Relaxed point defects in YNbSe2O8 (Cmce)

Each is one defect in a periodic cell, named by the atoms that it adds and removes. Nearby atoms may have rearranged, and its site needn't be the most stable one. Unless it was free, the lattice is the bulk crystal's, which may come from another functional.

Ga in place of one Se atom (GaNb16O128Se31Y16, charge -3), loosely relaxed in r2SCAN:
192
Lattice="7.5825 -7.9638 0 -7.5825 -7.9638 0 0 0 -21.5733" pbc="T T T"
Y -1.922 -11.937 -21.552
Y 1.922 -11.937 -21.552
Y -5.805 -7.943 -21.462
Y -1.884 -7.944 -21.512
Y 1.883 -7.944 -21.512
Y 5.804 -7.943 -21.462
Y -1.933 -3.987 -21.49
Y 1.932 -3.987 -21.489
O 0 -15.347 -20.502
O -1.333 -9.901 -20.377
O 1.333 -9.901 -20.376
O -5.089 -5.917 -20.419
O 5.089 -5.917 -20.419
O -3.771 -11.304 -20.321
O 3.771 -11.304 -20.321
O 0 -7.352 -20.297
O -2.464 -5.951 -20.341
O 2.464 -5.951 -20.342
O -1.336 -2.007 -20.349
O 1.336 -2.007 -20.348
O -0.001 -12.016 -20.2
O -3.793 -8.078 -20.13
O 3.793 -8.078 -20.13
O 0 -4.111 -20.099
Se 0 -10.455 -19.446
Se -3.828 -6.5 -19.417
Se 3.827 -6.5 -19.417
Se 0 -2.514 -19.4
Ga 0 -14.491 -18.767
Se -3.802 -10.759 -18.695
Se 3.802 -10.758 -18.695
Se 0 -6.81 -18.663
O -2.428 -11.658 -18.158
O 2.43 -11.66 -18.158
O -6.016 -7.734 -18.174
O 6.016 -7.735 -18.174
O -2.488 -3.81 -18.188
O 2.49 -3.812 -18.187
O -1.332 -7.759 -18.133
O 1.334 -7.756 -18.133
O 0.001 -3.996 -16.711
O 0.001 -11.905 -16.629
O -3.733 -7.947 -16.579
O 3.733 -7.946 -16.579
Nb -5.75 -8.001 -16.365
Nb 5.75 -8.001 -16.365
Nb -1.904 -11.998 -16.16
Nb 1.907 -11.998 -16.159
Nb -1.9 -3.99 -16.176
Nb 1.902 -3.99 -16.174
O -1.74 -1.901 -16.196
O 1.741 -1.901 -16.197
Nb -1.883 -8.005 -16.102
Nb 1.883 -8.005 -16.102
O -2.042 -5.817 -16.1
O 2.044 -5.817 -16.096
O 5.508 -5.842 -16.05
O -1.704 -9.83 -16.015
O 1.705 -9.83 -16.017
O -5.507 -5.842 -16.049
O 0 -15.652 -15.699
O -3.785 -11.634 -15.707
O 3.787 -11.634 -15.707
O 0 -7.606 -15.648
O -1.32 -3.786 -14.156
O 1.321 -3.784 -14.156
O -1.327 -11.8 -14.133
O 1.329 -11.799 -14.133
O -5.107 -7.854 -14.149
O 5.108 -7.853 -14.149
O -2.424 -7.744 -14.096
O 2.424 -7.746 -14.096
Se 0 -10.804 -13.674
Se -3.846 -6.838 -13.675
Se 3.845 -6.838 -13.675
Se -0.001 -2.801 -13.659
Se -0.001 -14.459 -12.953
Se -3.806 -10.453 -12.938
Se 3.805 -10.453 -12.938
Se 0 -6.453 -12.931
O 0 -8.051 -12.246
O -3.785 -4.079 -12.237
O 3.784 -4.079 -12.237
O 0 -0.11 -12.226
O -1.321 -13.905 -11.995
O 1.321 -13.905 -11.996
O 0 -11.274 -12.018
O -5.123 -9.923 -11.968
O -2.47 -9.916 -12
O 2.47 -9.916 -11.999
O 5.122 -9.923 -11.968
O -3.805 -7.301 -12
O 3.805 -7.301 -12
O -1.319 -5.921 -11.961
O 1.319 -5.921 -11.962
O -0.001 -3.318 -12.018
Y -1.865 -11.933 -10.859
Y 1.864 -11.934 -10.859
Y -1.937 -7.941 -10.867
Y 1.937 -7.94 -10.867
Y -5.655 -7.948 -10.842
Y 5.655 -7.948 -10.842
Y -1.865 -3.968 -10.829
Y 1.865 -3.968 -10.829
O -1.338 -9.96 -9.674
O 1.338 -9.96 -9.674
O -5.14 -5.976 -9.65
O -0.001 -12.517 -9.577
O -3.789 -8.548 -9.577
O 3.788 -8.547 -9.577
O -2.462 -5.98 -9.641
O 2.461 -5.979 -9.641
O 5.14 -5.976 -9.65
O 0 -4.568 -9.57
O -1.337 -1.999 -9.639
O 1.337 -1.999 -9.639
O 0 -15.798 -9.404
O -3.783 -11.813 -9.415
O 3.783 -11.814 -9.415
O 0 -7.831 -9.428
Se 0 -9.421 -8.741
Se -3.803 -5.438 -8.716
Se 3.802 -5.437 -8.717
Se 0 -1.456 -8.707
Se -0.001 -13.098 -7.971
Se -3.789 -9.122 -7.97
Se 3.788 -9.121 -7.97
Se 0 -5.144 -7.963
O -1.327 -12.151 -7.408
O 1.327 -12.152 -7.409
O -5.112 -8.163 -7.416
O -2.459 -8.178 -7.414
O 2.458 -8.176 -7.414
O 5.112 -8.163 -7.416
O -1.327 -4.19 -7.412
O 1.325 -4.189 -7.412
O -0.001 -8.313 -5.872
O -3.793 -4.324 -5.87
O 3.792 -4.323 -5.871
O -0.001 -0.325 -5.901
O -2.056 -10.127 -5.458
O 2.056 -10.127 -5.461
O -1.733 -6.15 -5.483
O 1.732 -6.15 -5.483
O -2.051 -2.169 -5.479
O 2.05 -2.169 -5.479
Nb -1.908 -11.946 -5.403
Nb 1.907 -11.946 -5.403
Nb -5.699 -7.965 -5.415
Nb -1.884 -7.969 -5.409
Nb 1.882 -7.969 -5.41
Nb 5.697 -7.966 -5.414
O -5.843 -6.143 -5.446
O 5.842 -6.144 -5.446
Nb -1.907 -3.989 -5.409
Nb 1.905 -3.989 -5.408
O 0 -11.991 -4.889
O -3.791 -8.013 -4.9
O 3.79 -8.013 -4.9
O -0.001 -4.036 -4.889
O -2.466 -12.197 -3.411
O 2.465 -12.195 -3.411
O -6.243 -8.265 -3.444
O 6.242 -8.265 -3.444
O -1.337 -8.223 -3.413
O 1.337 -8.224 -3.413
O -2.441 -4.279 -3.416
O 2.44 -4.28 -3.417
Se 0 -1.23 -2.863
Se -0.001 -9.143 -2.819
Se -3.796 -5.177 -2.826
Se 3.795 -5.178 -2.825
Se 0 -13.391 -2.112
Se -3.811 -9.421 -2.056
Se 3.81 -9.421 -2.056
Se 0 -5.439 -2.054
O 0 -11.804 -1.405
O -3.787 -7.836 -1.382
O 3.786 -7.836 -1.382
O 0 -3.856 -1.358
O 0 -0.619 -1.29
O -1.353 -13.93 -1.207
O 1.352 -13.93 -1.207
O 0 -8.515 -1.235
O -3.78 -4.553 -1.241
O 3.779 -4.552 -1.241
O -5.132 -9.982 -1.121
O -2.455 -9.967 -1.141
O 2.454 -9.967 -1.14
O 5.131 -9.982 -1.121
O -1.336 -5.984 -1.124
O 1.336 -5.984 -1.124

Ga in place of one Se atom (GaNb16O128Se31Y16, charge -1), loosely relaxed in r2SCAN:
192
Lattice="7.5825 -7.9638 0 -7.5825 -7.9638 0 0 0 -21.5733" pbc="T T T"
Y -5.772 -8.035 -21.567
Y 5.772 -8.035 -21.566
Y -1.87 -8.06 -21.518
Y 1.87 -8.06 -21.518
Y -1.927 -4.062 -21.533
Y 1.928 -4.063 -21.533
O 0 -15.342 -20.571
O -5.092 -6.02 -20.478
O 5.092 -6.02 -20.477
O -2.456 -6.041 -20.401
O 2.456 -6.041 -20.401
O -1.341 -2.034 -20.369
O 1.341 -2.034 -20.37
O -3.769 -11.424 -20.331
O 3.769 -11.424 -20.33
O -1.283 -10.217 -20.332
O 1.283 -10.217 -20.332
O 0 -7.494 -20.315
O -3.805 -8.161 -20.125
O 3.805 -8.161 -20.125
O 0 -4.155 -20.145
O -0.001 -12.47 -19.89
Se -3.814 -6.56 -19.459
Se 3.813 -6.56 -19.458
Se 0 -2.565 -19.439
Se 0 -10.74 -19.333
Ga -0.001 -14.404 -19.029
Se -3.771 -10.845 -18.718
Se 3.771 -10.845 -18.718
Se 0 -6.81 -18.735
O -1.343 -7.71 -18.161
O 1.342 -7.711 -18.16
O -2.488 -3.853 -18.211
O 2.487 -3.853 -18.211
O -2.429 -11.771 -18.13
O 2.429 -11.771 -18.13
O -6.138 -7.108 -18.095
O 6.137 -7.11 -18.096
O 0 -11.967 -16.663
O -3.744 -7.778 -16.665
O 3.742 -7.78 -16.665
O -0.001 -3.834 -16.724
O -5.804 -9.674 -16.526
O 5.803 -9.675 -16.525
Nb -5.744 -7.837 -16.361
Nb 5.744 -7.837 -16.36
Nb -1.892 -3.889 -16.204
Nb 1.893 -3.889 -16.204
Nb -1.911 -11.909 -16.094
Nb 1.912 -11.909 -16.093
O -1.711 -9.746 -16.107
O 1.709 -9.746 -16.105
Nb -1.89 -7.922 -16.14
Nb 1.89 -7.922 -16.14
O -1.995 -5.701 -16.095
O 1.994 -5.701 -16.096
O -2.111 -13.689 -15.808
O 2.109 -13.689 -15.806
O -0.001 -15.623 -15.683
O -3.803 -11.493 -15.741
O 3.802 -11.493 -15.741
O -0.001 -7.551 -15.702
O -5.104 -7.877 -14.22
O 5.103 -7.877 -14.22
O -2.444 -7.69 -14.156
O 2.443 -7.689 -14.156
O -1.336 -3.524 -14.229
O 1.336 -3.524 -14.229
O -1.32 -11.618 -14.114
O 1.319 -11.618 -14.114
Se -3.876 -6.822 -13.688
Se 3.875 -6.821 -13.688
Se -0.001 -10.641 -13.599
Se 0 -2.625 -13.621
Se 0 -14.41 -12.931
Se -3.817 -10.407 -12.91
Se 3.817 -10.407 -12.91
Se 0 -6.408 -12.925
O 0 -8.004 -12.24
O -3.777 -4.04 -12.228
O 3.777 -4.04 -12.228
O 0 -0.053 -12.188
O 0 -3.317 -12.051
O -1.332 -13.853 -11.999
O 1.332 -13.853 -11.999
O 0 -11.199 -11.979
O -2.479 -9.875 -11.968
O 2.479 -9.875 -11.968
O -3.823 -7.322 -12.034
O 3.823 -7.322 -12.034
O -1.329 -5.881 -11.971
O 1.329 -5.881 -11.971
O -5.136 -9.885 -11.939
O 5.136 -9.885 -11.939
Y -1.871 -11.892 -10.832
Y 1.871 -11.892 -10.832
Y -5.658 -7.915 -10.801
Y -1.94 -7.907 -10.847
Y 1.94 -7.907 -10.847
Y 5.658 -7.915 -10.801
Y -1.864 -3.936 -10.81
Y 1.864 -3.936 -10.81
O 0 -12.494 -9.567
O -1.343 -9.926 -9.637
O 1.342 -9.925 -9.638
O -2.465 -5.955 -9.644
O 2.466 -5.955 -9.644
O -5.138 -5.949 -9.638
O 5.139 -5.949 -9.637
O 0 -4.552 -9.561
O -1.336 -1.979 -9.617
O 1.335 -1.979 -9.617
O -3.786 -8.507 -9.548
O 3.786 -8.507 -9.548
O 0 -15.779 -9.375
O -3.787 -11.791 -9.396
O 3.787 -11.791 -9.397
O 0 -7.798 -9.424
Se 0 -9.379 -8.715
Se -3.798 -5.417 -8.704
Se 3.798 -5.417 -8.704
Se 0 -1.441 -8.681
Se 0 -13.126 -7.981
Se -3.776 -9.118 -7.955
Se 3.774 -9.118 -7.955
Se 0.001 -5.172 -7.971
O -1.33 -12.199 -7.391
O 1.331 -12.199 -7.392
O -5.111 -8.188 -7.38
O -2.458 -8.172 -7.374
O 2.456 -8.172 -7.376
O 5.109 -8.188 -7.379
O -1.328 -4.238 -7.392
O 1.33 -4.237 -7.393
O -0.002 -8.231 -5.86
O -3.788 -4.251 -5.89
O 3.791 -4.251 -5.89
O -0.002 -0.24 -5.891
Nb -1.895 -11.966 -5.4
Nb 1.906 -11.967 -5.404
O -1.961 -10.144 -5.424
O 1.962 -10.144 -5.426
Nb -5.694 -7.986 -5.388
Nb -1.898 -7.991 -5.37
Nb 1.885 -7.991 -5.375
Nb 5.681 -7.985 -5.384
O -5.735 -6.159 -5.359
O -1.838 -6.168 -5.381
O 1.837 -6.168 -5.383
O 5.733 -6.159 -5.357
Nb -1.891 -4.009 -5.398
Nb 1.901 -4.009 -5.402
O -1.946 -2.185 -5.419
O 1.947 -2.185 -5.421
O 0.001 -12.088 -4.891
O -3.793 -8.134 -4.869
O 3.788 -8.134 -4.869
O 0.001 -4.146 -4.886
O -2.473 -12.185 -3.398
O 2.475 -12.185 -3.399
O -6.253 -8.292 -3.415
O -1.332 -8.281 -3.375
O 1.33 -8.282 -3.377
O 6.25 -8.292 -3.414
O -2.448 -4.273 -3.404
O 2.45 -4.274 -3.405
Se -3.793 -5.203 -2.864
Se 3.795 -5.203 -2.864
Se -0.001 -1.297 -2.891
Se -0.001 -9.222 -2.815
Se 0 -13.457 -2.151
Se -3.772 -9.515 -2.068
Se 3.772 -9.515 -2.068
Se 0 -5.555 -2.071
O -3.766 -7.927 -1.39
O 3.766 -7.927 -1.39
O 0 -3.964 -1.384
O -1.356 -14.042 -1.286
O 1.357 -14.042 -1.286
O 0 -11.914 -1.322
O 0 -0.767 -1.283
O -5.112 -10.067 -1.152
O 5.112 -10.066 -1.151
O 0 -8.647 -1.205
O -3.776 -4.652 -1.248
O 3.776 -4.652 -1.248
O -2.443 -10.061 -1.111
O 2.443 -10.061 -1.111
O -1.334 -6.094 -1.135
O 1.335 -6.094 -1.135
Y -1.949 -12.075 -0.019
Y 1.95 -12.075 -0.02

Ga in place of one Se atom (GaNb16O128Se31Y16, charge +1), loosely relaxed in r2SCAN:
192
Lattice="7.5825 -7.9638 0 -7.5825 -7.9638 0 0 0 -21.5733" pbc="T T T"
O 0.013 -15.338 -20.613
O -2.605 -5.973 -20.483
O -3.797 -11.401 -20.35
O -1.288 -10.147 -20.352
O 1.289 -10.103 -20.386
O -0.036 -7.421 -20.358
O 2.447 -5.987 -20.424
O 5.138 -5.986 -20.406
O -1.354 -1.982 -20.371
O 1.331 -2 -20.426
O 3.752 -11.391 -20.35
O -3.87 -8.096 -20.173
O 3.789 -8.111 -20.168
O -5.309 -5.97 -20.172
O -0.017 -4.115 -20.179
O 0.043 -12.342 -19.992
Se 3.785 -6.52 -19.489
Se 0.003 -2.527 -19.471
Ga 0.419 -14.128 -19.356
Se 0.022 -10.609 -19.372
Se -3.796 -6.554 -19.418
Se -3.764 -10.779 -18.756
Se 0.014 -6.78 -18.769
Se 3.769 -10.814 -18.737
O -2.464 -11.751 -18.174
O 1.3 -7.776 -18.215
O -1.389 -7.625 -18.207
O -2.502 -3.831 -18.221
O 2.454 -3.689 -18.176
O 2.416 -11.727 -18.15
O -6.659 -7.425 -17.916
O -0.528 -14.969 -17.841
O -3.884 -7.822 -16.756
O -0.001 -3.879 -16.752
O -0.002 -11.897 -16.71
O 3.827 -7.853 -16.746
O 5.853 -9.646 -16.532
O -1.871 -9.752 -16.261
Nb 2.03 -7.943 -16.251
Nb -1.826 -11.915 -16.191
O 1.749 -9.758 -16.159
Nb -1.812 -7.912 -16.172
O 1.949 -5.798 -16.23
Nb 1.972 -3.961 -16.162
Nb -1.813 -3.92 -16.245
Nb 1.988 -11.898 -16.09
O -5.837 -9.763 -16.147
Nb -5.631 -7.938 -16.09
Nb 5.887 -7.854 -16.124
O 5.494 -5.781 -16.108
O -2.027 -5.739 -16.141
O 2.007 -13.723 -15.963
O -3.805 -11.654 -15.682
O 3.81 -11.541 -15.729
O -0.026 -7.689 -15.748
O 0.009 -15.722 -15.378
O -1.353 -3.52 -14.262
O -1.324 -11.632 -14.204
O 5.104 -7.821 -14.213
O -2.45 -7.72 -14.201
O 2.459 -7.695 -14.229
O 1.288 -3.794 -14.209
O 1.324 -11.655 -14.148
O -5.071 -7.772 -14.127
Se 3.819 -6.8 -13.655
Se 0.003 -10.701 -13.594
Se -3.757 -6.769 -13.605
Se 0.054 -2.737 -13.629
Se 0.008 -14.422 -12.866
Se -3.779 -10.463 -12.882
Se 3.797 -10.45 -12.871
Se 0.008 -6.48 -12.889
O 0.001 -8.065 -12.185
O -3.786 -4.082 -12.194
O 3.797 -4.089 -12.192
O 0.002 -0.088 -12.185
O -0.014 -11.324 -12.007
O -5.129 -9.926 -11.961
O 3.792 -7.372 -12.05
O -3.758 -7.34 -12.001
O -1.335 -5.929 -11.972
O -0.012 -3.375 -12.045
O -1.34 -13.894 -11.939
O 1.347 -13.896 -11.924
O -2.457 -9.915 -11.933
O 2.449 -9.921 -11.943
O 5.116 -9.914 -11.912
O 1.339 -5.94 -11.948
Y -1.874 -11.934 -10.759
Y 1.871 -11.937 -10.768
Y -5.652 -7.957 -10.774
Y -1.91 -7.955 -10.754
Y 1.924 -7.957 -10.774
Y 5.662 -7.953 -10.767
Y -1.866 -3.969 -10.776
Y 1.864 -3.977 -10.784
O -1.336 -9.974 -9.58
O 1.331 -9.98 -9.604
O -5.122 -5.995 -9.592
O -2.454 -5.993 -9.609
O 2.452 -5.994 -9.603
O 5.114 -5.994 -9.608
O -1.336 -2.009 -9.59
O 1.329 -2.015 -9.622
O -0.004 -12.55 -9.541
O -3.791 -8.57 -9.542
O 3.783 -8.565 -9.547
O -0.004 -4.582 -9.549
O 0.005 -15.81 -9.368
O -3.8 -11.827 -9.368
O 3.794 -11.828 -9.371
O 0.007 -7.849 -9.361
Se 0.009 -9.435 -8.655
Se -3.783 -5.449 -8.665
Se 3.786 -5.45 -8.665
Se 0.009 -1.469 -8.667
Se 0.007 -5.189 -7.95
Se 0.005 -13.148 -7.94
Se -3.785 -9.162 -7.939
Se 3.791 -9.163 -7.947
O -1.35 -12.24 -7.375
O 1.311 -12.173 -7.379
O -5.146 -8.255 -7.384
O 2.431 -8.259 -7.382
O -2.485 -8.18 -7.375
O 5.093 -8.181 -7.389
O -1.351 -4.288 -7.378
O 1.31 -4.215 -7.385
O -0.03 -8.008 -5.916
O -3.814 -4.026 -5.918
O 3.769 -4.026 -5.923
O -0.027 -0.035 -5.933
Nb -1.819 -11.946 -5.366
Nb 1.955 -11.931 -5.417
O -1.811 -10.115 -5.387
Nb -5.622 -7.962 -5.376
Nb -1.851 -7.951 -5.405
Nb 1.959 -7.967 -5.371
Nb 5.732 -7.944 -5.428
O -5.602 -6.131 -5.38
O 1.977 -6.137 -5.395
Nb -1.814 -3.983 -5.371
Nb 1.954 -3.97 -5.421
O -1.806 -2.153 -5.406
O 1.71 -10.116 -5.321
O -2.081 -6.135 -5.3
O 5.499 -6.128 -5.312
O 1.713 -2.153 -5.337
O -0.021 -12.237 -4.886
O -3.817 -8.262 -4.892
O 3.766 -8.26 -4.903
O -0.019 -4.275 -4.887
O 2.451 -12.193 -3.389
O -2.493 -12.126 -3.383
O -6.294 -8.171 -3.41
O -1.35 -8.238 -3.382
O 1.298 -8.159 -3.382
O 6.222 -8.241 -3.425
O 2.444 -4.253 -3.404
O -2.483 -4.169 -3.387
Se 0.006 -9.165 -2.86
Se -3.78 -5.174 -2.883
Se 3.797 -5.185 -2.886
Se -0.012 -1.241 -2.945
Se 0.018 -13.437 -2.131
Se -3.766 -9.506 -2.13
Se 3.788 -9.457 -2.123
Se -0.022 -5.514 -2.113
O -0.004 -11.869 -1.358
O -3.784 -7.913 -1.442
O 3.771 -7.877 -1.426
O -0.019 -3.92 -1.431
O -1.344 -13.998 -1.259
O -0.027 -0.757 -1.314
O 1.36 -13.984 -1.199
O -5.124 -10.052 -1.232
O 2.437 -10.001 -1.186
O 5.093 -10.018 -1.165
O -0.017 -8.628 -1.226
O -1.355 -6.043 -1.158
O 1.308 -6.048 -1.163
O 3.77 -4.662 -1.249
O -3.787 -4.643 -1.245
O -2.465 -10.033 -1.127
Y -1.975 -12.036 -0.055
Y 1.971 -11.964 -0.105
Y -5.788 -8.06 -0.111
Y -1.885 -8.012 -0.038
Y 1.857 -8.001 -0.023
Y 5.765 -7.998 -0.025
Y -1.931 -3.988 -0.015
Y 1.907 -4.02 -0.029

Ga in place of one Se atom (GaNb16O128Se31Y16, charge -2, atomic moments summing to 0.7 μB), loosely relaxed in r2SCAN:
192
Lattice="7.5825 -7.9638 0 -7.5825 -7.9638 0 0 0 -21.5733" pbc="T T T"
Y -1.92 -11.951 -21.56
Y 1.92 -11.951 -21.559
Y -5.783 -7.954 -21.509
Y -1.881 -7.96 -21.527
Y 1.881 -7.96 -21.527
Y 5.783 -7.954 -21.509
Y -1.929 -3.989 -21.512
Y 1.929 -3.989 -21.512
O 0 -15.334 -20.523
O -1.33 -9.926 -20.388
O 1.331 -9.926 -20.387
O -2.462 -5.956 -20.361
O 2.461 -5.956 -20.362
O -5.101 -5.928 -20.416
O 5.101 -5.928 -20.416
O -1.337 -1.994 -20.366
O 1.337 -1.994 -20.365
O -3.772 -11.318 -20.328
O 3.772 -11.318 -20.328
O 0 -7.361 -20.31
O 0 -12.049 -20.168
O -3.799 -8.082 -20.14
O 3.799 -8.082 -20.141
O 0 -4.107 -20.118
Se 0 -10.471 -19.449
Se -3.818 -6.501 -19.433
Se 3.817 -6.502 -19.434
Se 0 -2.51 -19.424
Ga 0 -14.622 -18.811
Se -3.791 -10.765 -18.707
Se 3.791 -10.765 -18.707
Se 0 -6.806 -18.684
O -2.431 -11.681 -18.165
O 2.432 -11.682 -18.164
O -2.48 -3.792 -18.196
O 2.481 -3.793 -18.196
O -1.334 -7.752 -18.148
O -6.084 -7.66 -18.141
O 1.335 -7.749 -18.148
O 6.084 -7.662 -18.141
O 0.001 -11.939 -16.672
O 0.001 -3.976 -16.713
O -3.74 -7.937 -16.612
O 3.74 -7.937 -16.612
Nb -5.742 -7.983 -16.324
Nb 5.742 -7.983 -16.324
Nb -1.901 -11.977 -16.157
Nb 1.904 -11.977 -16.156
Nb -1.9 -3.983 -16.188
Nb 1.903 -3.983 -16.187
O -1.744 -1.871 -16.212
O 1.744 -1.871 -16.213
O -1.694 -9.816 -16.053
O 1.695 -9.816 -16.055
Nb -1.886 -7.994 -16.124
Nb 1.886 -7.993 -16.124
O -2.046 -5.805 -16.124
O 2.047 -5.805 -16.121
O -5.51 -5.82 -16.031
O 5.511 -5.82 -16.032
O 0 -15.65 -15.685
O -3.786 -11.615 -15.724
O 3.787 -11.615 -15.724
O 0 -7.599 -15.672
O -5.109 -7.829 -14.16
O 5.109 -7.828 -14.159
O -1.323 -3.764 -14.175
O 1.324 -3.763 -14.175
O -1.324 -11.757 -14.142
O 1.325 -11.756 -14.142
O -2.434 -7.736 -14.124
O 2.434 -7.737 -14.124
Se 0 -10.77 -13.655
Se -3.839 -6.822 -13.669
Se 3.839 -6.822 -13.669
Se 0 -2.79 -13.659
Se 0 -14.447 -12.938
Se -3.804 -10.452 -12.93
Se 3.803 -10.452 -12.93
Se -0.001 -6.454 -12.927
O -0.001 -8.049 -12.241
O -3.787 -4.078 -12.229
O 3.786 -4.078 -12.229
O 0 -0.1 -12.216
O -1.323 -13.897 -11.984
O 1.323 -13.897 -11.984
O 0 -11.276 -12.014
O -5.122 -9.922 -11.963
O -2.469 -9.915 -11.989
O 2.469 -9.915 -11.988
O 5.122 -9.922 -11.963
O -3.804 -7.313 -12.01
O 3.804 -7.312 -12.01
O -1.323 -5.922 -11.963
O 1.322 -5.922 -11.964
O 0 -3.33 -12.028
Y -1.934 -7.942 -10.851
Y 1.933 -7.942 -10.851
Y -1.867 -11.932 -10.839
Y 1.866 -11.932 -10.839
Y -5.656 -7.949 -10.828
Y 5.655 -7.949 -10.828
Y -1.866 -3.968 -10.819
Y 1.865 -3.969 -10.819
O -1.338 -9.96 -9.659
O 1.338 -9.96 -9.659
O -0.001 -12.516 -9.562
O -3.788 -8.546 -9.563
O 3.787 -8.546 -9.564
O -5.138 -5.98 -9.639
O -2.461 -5.982 -9.634
O 2.461 -5.982 -9.634
O 5.137 -5.98 -9.639
O 0 -4.568 -9.557
O -1.338 -2.003 -9.631
O 1.337 -2.003 -9.631
O 0 -15.801 -9.391
O -3.785 -11.816 -9.4
O 3.785 -11.816 -9.4
O 0 -7.83 -9.415
Se 0 -9.42 -8.727
Se -3.8 -5.442 -8.706
Se 3.799 -5.442 -8.706
Se -0.001 -1.462 -8.699
Se -0.001 -13.103 -7.958
Se -3.786 -9.128 -7.959
Se 3.784 -9.127 -7.959
Se 0 -5.15 -7.952
O -1.327 -12.155 -7.392
O 1.326 -12.156 -7.392
O -5.111 -8.173 -7.401
O -2.459 -8.181 -7.397
O 2.457 -8.18 -7.397
O 5.11 -8.174 -7.401
O -1.326 -4.197 -7.395
O 1.325 -4.197 -7.395
O 0 -8.312 -5.864
O -3.791 -4.321 -5.866
O 3.791 -4.321 -5.866
O 0 -0.324 -5.892
O -1.732 -6.151 -5.457
O 1.732 -6.151 -5.456
O -2.05 -2.17 -5.456
O 2.05 -2.17 -5.456
Nb -1.908 -11.947 -5.394
Nb 1.906 -11.947 -5.394
O -2.057 -10.129 -5.44
O 2.057 -10.129 -5.441
Nb -5.698 -7.965 -5.406
Nb -1.886 -7.969 -5.396
Nb 1.883 -7.969 -5.397
Nb 5.695 -7.965 -5.405
O -5.843 -6.144 -5.428
O 5.842 -6.144 -5.428
Nb -1.905 -3.989 -5.398
Nb 1.904 -3.989 -5.398
O 0 -11.986 -4.879
O -3.79 -8.011 -4.886
O 3.789 -8.011 -4.886
O 0 -4.033 -4.876
O -2.466 -12.198 -3.408
O 2.465 -12.198 -3.408
O -6.245 -8.259 -3.438
O 6.245 -8.259 -3.438
O -1.336 -8.232 -3.408
O 1.335 -8.232 -3.408
O -2.447 -4.274 -3.412
O 2.446 -4.274 -3.412
Se 0 -1.233 -2.869
Se 0 -9.156 -2.818
Se -3.796 -5.183 -2.827
Se 3.795 -5.183 -2.827
Se 0 -13.4 -2.119
Se -3.801 -9.434 -2.069
Se 3.801 -9.434 -2.069
Se 0 -5.456 -2.066
O 0 -11.818 -1.397
O -3.784 -7.847 -1.394
O 3.784 -7.847 -1.394
O 0 -3.869 -1.376
O 0 -0.637 -1.289
O -1.353 -13.946 -1.219
O 1.353 -13.946 -1.219
O 0 -8.532 -1.233
O -3.783 -4.565 -1.239
O 3.783 -4.565 -1.239
O -5.128 -9.992 -1.139
O -2.451 -9.98 -1.148
O 2.451 -9.98 -1.148
O 5.128 -9.992 -1.139
O -1.338 -5.997 -1.134
O 1.337 -5.997 -1.134
